Relaxed structures: Pnnm PtGe2(110) on Pm-3m ScRh3(100)

3 cells of PtGe2(110) on 5 of ScRh3(100), with [001] along [012]; the film is strained by +2.7% and −1.3% in the plane and +0.0% along its normal. The learned potential PET-MAD placed the film on the substrate, for up to three pairs of terminations. DFT then relaxed up to 6 Å on each side of the interface, with the rest of the substrate held and the rest of the film rigid, and the same atoms of each slab alone.

The interface (36 Ge, 18 Pt, 45 Rh and 15 Sc atoms), relaxed in r2SCAN+rVV10:
114
Lattice="3.8909 7.7817 0 -7.7817 3.8909 0 0 0 35.84" pbc="T T F"
Sc -7.779 3.891 6.733
Sc -3.888 3.891 6.733
Sc 0.003 3.891 6.733
Sc -3.888 7.782 6.733
Sc 0.003 7.782 6.733
Rh -1.944 1.946 6.759
Rh -5.835 5.836 6.759
Rh -1.944 5.836 6.759
Rh 1.947 5.836 6.759
Rh -1.944 9.727 6.759
Rh -3.891 1.946 8.643
Rh 0 1.946 8.643
Rh -5.836 3.89 8.642
Rh -1.945 3.89 8.642
Rh 1.946 3.891 8.642
Rh -3.891 5.837 8.643
Rh 0 5.837 8.643
Rh -1.945 7.781 8.642
Rh 1.946 7.781 8.642
Rh -3.891 9.728 8.643
Sc -0.002 0.003 10.587
Rh -1.946 1.947 10.57
Sc -3.893 3.894 10.587
Sc -0.002 3.894 10.587
Rh -5.837 5.838 10.57
Rh -1.946 5.838 10.57
Rh 1.945 5.838 10.57
Sc -3.893 7.784 10.587
Sc -0.002 7.784 10.587
Rh -1.946 9.729 10.57
Rh -0.021 1.941 12.49
Rh -3.905 1.953 12.51
Rh -5.846 3.874 12.524
Rh -1.964 3.886 12.507
Rh 1.944 3.891 12.51
Rh -3.906 5.837 12.541
Rh 0.002 5.846 12.499
Rh -1.947 7.805 12.522
Rh 1.945 7.784 12.523
Rh -3.891 9.731 12.519
Sc -0.017 3.881 14.376
Rh -1.943 5.832 14.364
Rh 1.906 5.809 14.441
Rh -5.887 5.856 14.4
Sc 0.006 7.843 14.414
Sc -3.874 7.88 14.432
Sc -3.896 11.657 14.438
Rh -1.937 1.98 14.463
Sc -3.963 3.796 14.461
Rh -1.96 9.729 14.578
Rh -3.931 5.84 16.131
Rh 1.829 3.793 16.402
Rh -1.885 4.015 16.378
Rh 0.068 5.86 16.385
Rh 1.952 7.776 16.392
Rh -3.735 1.941 16.541
Rh -0.124 1.985 16.48
Rh -1.825 7.554 16.498
Rh -4.042 9.777 16.508
Rh -6.038 4.1 16.63
Ge -3.905 7.623 17.637
Ge -3.914 4.117 17.692
Ge -1.939 9.67 17.671
Ge -0.07 3.978 18.105
Ge -1.507 1.36 18.381
Ge 1.147 6.577 18.424
Pt -2.216 5.029 19.232
Pt -6.778 5.602 19.216
Pt -1.012 7.63 19.268
Pt -5.562 8.264 19.33
Pt -4.161 10.808 19.297
Pt -3.544 2.359 19.402
Ge -4.433 6.053 20.118
Ge -5.738 3.505 20.174
Ge -3.155 8.661 20.216
Ge -2.207 3.413 21.169
Ge -0.975 6.006 21.173
Ge 0.327 8.495 21.219
Ge 0.041 2.25 21.448
Ge 1.247 4.871 21.526
Ge 2.602 7.434 21.488
Ge -4.328 6.034 22.614
Ge -5.627 3.451 22.656
Ge -3.036 8.631 22.684
Pt 0.008 0.628 23.453
Pt 1.305 3.222 23.453
Pt -3.236 3.87 23.452
Pt 2.602 5.816 23.453
Pt -1.939 6.464 23.452
Pt -0.642 9.058 23.452
Ge -2.146 1.706 24.23
Ge -0.849 4.3 24.23
Ge 0.448 6.893 24.23
Ge -6.443 5.472 25.413
Ge -5.146 8.066 25.413
Ge -3.849 10.66 25.413
Ge -4.231 4.364 25.717
Ge -2.934 6.957 25.717
Ge -1.637 9.551 25.717
Ge -2.049 1.65 26.72
Ge -0.752 4.244 26.72
Ge 0.545 6.838 26.72
Pt 0.289 2.104 27.628
Pt -4.217 2.739 27.637
Pt 1.586 4.698 27.628
Pt -2.92 5.332 27.637
Pt 2.883 7.292 27.628
Pt -1.624 7.926 27.637
Ge -6.362 3.812 28.348
Ge -5.065 6.406 28.348
Ge -3.768 9 28.348
Ge -1.953 3.213 29.08
Ge -0.656 5.807 29.08
Ge 0.641 8.401 29.08

The strained slab of Pnnm PtGe2(110) alone (36 Ge and 18 Pt atoms), relaxed in r2SCAN+rVV10:
54
Lattice="3.8909 7.7817 0 -7.7817 3.8909 0 0 0 25.6" pbc="T T F"
Ge -4.631 4.525 7.239
Ge -3.334 7.119 7.239
Ge -2.037 9.713 7.239
Ge -1.518 1.347 7.887
Ge -0.221 3.941 7.887
Ge 1.076 6.535 7.887
Pt -3.681 2.429 8.617
Pt -2.384 5.023 8.617
Pt -6.847 5.633 8.611
Pt -1.087 7.617 8.617
Pt -5.55 8.227 8.611
Pt -4.253 10.821 8.611
Ge -5.833 3.505 9.554
Ge -4.536 6.099 9.554
Ge -3.239 8.693 9.554
Ge -2.349 3.384 10.543
Ge -1.052 5.978 10.543
Ge 0.245 8.572 10.543
Ge -0.123 2.271 10.85
Ge 1.174 4.865 10.85
Ge 2.471 7.459 10.85
Ge -5.729 3.452 12.028
Ge -4.432 6.046 12.028
Ge -3.135 8.64 12.028
Pt -0.092 0.634 12.804
Pt 1.205 3.228 12.804
Pt -3.336 3.877 12.804
Pt 2.502 5.822 12.804
Pt -2.039 6.471 12.804
Pt -0.742 9.065 12.804
Ge -2.247 1.712 13.582
Ge -0.95 4.306 13.582
Ge 0.347 6.9 13.582
Ge -6.543 5.479 14.765
Ge -5.246 8.073 14.765
Ge -3.949 10.667 14.765
Ge -4.331 4.37 15.069
Ge -3.034 6.964 15.069
Ge -1.737 9.558 15.069
Ge -2.15 1.656 16.072
Ge -0.853 4.25 16.072
Ge 0.444 6.844 16.072
Pt 0.189 2.111 16.979
Pt -4.318 2.745 16.989
Pt 1.485 4.705 16.979
Pt -3.021 5.339 16.989
Pt 2.782 7.299 16.979
Pt -1.724 7.933 16.989
Ge -6.462 3.819 17.699
Ge -5.165 6.413 17.699
Ge -3.868 9.007 17.699
Ge -2.054 3.22 18.432
Ge -0.757 5.814 18.432
Ge 0.54 8.408 18.432

The interface (36 Ge, 18 Pt, 45 Rh and 15 Sc atoms), relaxed in r2SCAN+rVV10:
114
Lattice="3.8909 7.7817 0 -7.7817 3.8909 0 0 0 35.84" pbc="T T F"
Rh -3.889 1.945 6.687
Rh 0.002 1.945 6.687
Rh -5.834 3.884 6.688
Rh -1.943 3.884 6.688
Rh -3.889 5.836 6.687
Rh 0.002 5.836 6.687
Rh -5.834 7.775 6.688
Rh -1.943 7.775 6.688
Rh 1.948 7.775 6.688
Rh -3.889 9.727 6.687
Rh -1.945 1.944 8.514
Sc -7.779 3.893 8.539
Sc -3.889 3.893 8.539
Sc 0.002 3.893 8.539
Rh -5.835 5.835 8.514
Rh -1.944 5.835 8.514
Rh 1.946 5.835 8.514
Sc -3.889 7.784 8.539
Sc 0.002 7.784 8.539
Rh -1.945 9.726 8.514
Rh -3.889 1.944 10.461
Rh 0.001 1.944 10.461
Rh -5.836 3.887 10.46
Rh -1.945 3.887 10.46
Rh -3.889 5.835 10.461
Rh 0.001 5.835 10.461
Rh -5.836 7.778 10.46
Rh -1.945 7.778 10.46
Rh 1.946 7.778 10.46
Rh -3.889 9.726 10.461
Rh -1.945 1.944 12.402
Sc -3.89 3.897 12.397
Sc 0.004 3.9 12.42
Rh -5.837 5.82 12.388
Rh -1.94 5.83 12.402
Rh 1.937 5.832 12.393
Sc -3.897 7.77 12.394
Sc -0.005 7.77 12.421
Sc 3.871 7.766 12.392
Rh -1.957 9.731 12.381
Rh 0.008 1.927 14.309
Rh -3.909 2.021 14.326
Rh -5.9 3.861 14.336
Rh -5.765 7.784 14.338
Rh -1.996 7.797 14.316
Rh -3.92 9.734 14.333
Rh -1.927 3.915 14.37
Rh -3.877 5.768 14.36
Rh 0.023 5.807 14.401
Rh 1.913 7.773 14.354
Sc -0.19 7.941 16.029
Sc 0.238 3.749 16.161
Sc -3.78 7.667 16.165
Rh -1.947 2.025 16.264
Sc -3.991 3.825 16.289
Rh -5.791 5.744 16.291
Sc 3.683 7.834 16.26
Rh -1.877 5.775 16.379
Rh -2.16 9.88 16.445
Rh 2.062 5.75 16.492
Ge 0.021 5.968 17.865
Ge -1.777 3.813 17.984
Ge 1.061 8.825 18.242
Ge -6.148 4.198 18.326
Ge -3.758 9.493 18.325
Ge -5.205 6.783 18.431
Pt -2.77 7.293 19.165
Pt -0.566 1.38 19.256
Pt 0.51 4.003 19.338
Pt 1.968 6.622 19.305
Pt -1.209 9.761 19.276
Pt -3.782 4.629 19.364
Ge -0.378 7.594 20.219
Ge -2.832 2.528 20.324
Ge -1.558 5.219 20.329
Ge 0.666 2.366 21.247
Ge 1.917 4.966 21.223
Ge 3.287 7.572 21.213
Ge -4.876 5.155 21.538
Ge -3.632 7.763 21.507
Ge -2.258 10.307 21.498
Ge -0.134 7.63 22.704
Ge -2.729 2.436 22.765
Ge -1.434 5.051 22.77
Pt -0.335 2.875 23.493
Pt -4.872 3.524 23.494
Pt 0.962 5.469 23.493
Pt -3.576 6.118 23.494
Pt 2.259 8.063 23.493
Pt -2.279 8.711 23.494
Ge -7.027 4.601 24.271
Ge -5.73 7.195 24.271
Ge -4.433 9.789 24.271
Ge -3.541 4.477 25.454
Ge -2.244 7.071 25.454
Ge -0.948 9.665 25.454
Ge -1.329 3.369 25.758
Ge -0.033 5.962 25.758
Ge 1.264 8.556 25.758
Ge -6.93 4.546 26.761
Ge -5.633 7.139 26.761
Ge -4.336 9.733 26.761
Pt -1.316 1.744 27.678
Pt -0.019 4.338 27.678
Pt -4.592 5 27.669
Pt 1.278 6.931 27.678
Pt -3.295 7.594 27.669
Pt -1.998 10.188 27.669
Ge -3.46 2.817 28.388
Ge -2.163 5.411 28.388
Ge -0.867 8.005 28.388
Ge 0.948 2.218 29.121
Ge 2.245 4.812 29.121
Ge 3.542 7.406 29.121
